Relaxed structures: Fm-3m PbS(100) on F-43m GaSb(110)

3 cells of PbS(100) on 2 of GaSb(110), with [011] along [1-10]; the film is strained by +2.8% and −3.1% in the plane and +0.3% along its normal. The learned potential PET-MAD placed the film on the substrate, for up to three pairs of terminations. DFT then relaxed up to 6 Å on each side of the interface, with the rest of the substrate held and the rest of the film rigid, and the same atoms of each slab alone.

The strained slab of Fm-3m PbS(100) alone (24 Pb and 24 S atoms), relaxed in r2SCAN+rVV10:
48
Lattice="4.3202 0 0 0 12.2194 0 0 0 34.56" pbc="T T F"
S 0.04 0.557 6.928
Pb 2.067 2.595 6.882
S 0.041 4.627 6.93
Pb 2.072 6.662 6.883
S 0.042 8.701 6.929
Pb 2.074 10.738 6.882
Pb 4.306 0.562 9.705
S 2.164 2.598 9.662
Pb 4.302 4.63 9.712
S 2.158 6.665 9.662
Pb 4.303 8.705 9.706
S 2.165 10.743 9.662
S 4.295 0.561 12.811
Pb 2.135 2.598 12.811
S 4.295 4.635 12.811
Pb 2.135 6.671 12.811
S 4.295 8.708 12.811
Pb 2.135 10.744 12.811
Pb 4.295 0.561 15.791
S 2.135 2.598 15.791
Pb 4.295 4.635 15.791
S 2.135 6.671 15.791
Pb 4.295 8.708 15.791
S 2.135 10.744 15.791
S 4.295 0.561 18.771
Pb 2.135 2.598 18.771
S 4.295 4.635 18.771
Pb 2.135 6.671 18.771
S 4.295 8.708 18.771
Pb 2.135 10.744 18.771
Pb 4.295 0.561 21.751
S 2.135 2.598 21.751
Pb 4.295 4.635 21.751
S 2.135 6.671 21.751
Pb 4.295 8.708 21.751
S 2.135 10.744 21.751
S 4.303 0.561 24.901
Pb 2.138 2.599 24.858
S 4.303 4.634 24.901
Pb 2.138 6.672 24.858
S 4.303 8.708 24.901
Pb 2.138 10.745 24.858
S 2.142 2.599 27.633
S 2.142 6.672 27.633
S 2.142 10.745 27.633
Pb 4.296 0.557 27.678
Pb 4.296 4.63 27.678
Pb 4.296 8.703 27.678
